Relaxed structures from a DFT study of the gas-phase ligand exchange TaF5 + AlH3 → TaHF4 + AlH2F

They can include metastable forms and fragments. Learned potentials proposed many of the starting structures.

A free molecule (4 F, 1 H and 1 Ta atoms, singlet), relaxed in ωB97X-D3(BJ):
6
pbc="F F F"
Ta 0.066 -0.04 0.012
F 1.007 -0.557 -1.497
F -1.061 -1.536 -0.075
F 0.522 -0.38 1.775
F 0.873 1.652 0.038
H -1.406 0.861 -0.253

The products' complex (1 Al, 5 F, 3 H and 1 Ta atoms, singlet), relaxed in ωB97X-D3(BJ):
10
pbc="F F F"
Ta -1.172 0.131 -0.343
F 0.199 -0.661 1.044
F 0.806 0.634 -0.867
F -0.83 -1.332 -1.449
F -1.084 1.761 0.56
F -2.569 0.704 -1.4
Al 1.832 -0.139 0.435
H 2.59 -1.377 -0.166
H -2.181 -0.702 0.812
H 2.41 0.981 1.375

An intermediate (1 Al, 5 F, 3 H and 1 Ta atoms, singlet), relaxed in ωB97X-D3(BJ):
10
pbc="F F F"
Ta -1.15 -0.219 0.157
F 0.743 -0.81 0.798
F -2.626 0.551 -0.639
F -0.847 -1.37 -1.286
F -0.954 1.18 1.383
F -1.845 -1.474 1.333
Al 1.736 0.322 -0.23
H 2.435 -0.481 -1.387
H 2.335 1.469 0.661
H 0.173 0.831 -0.791
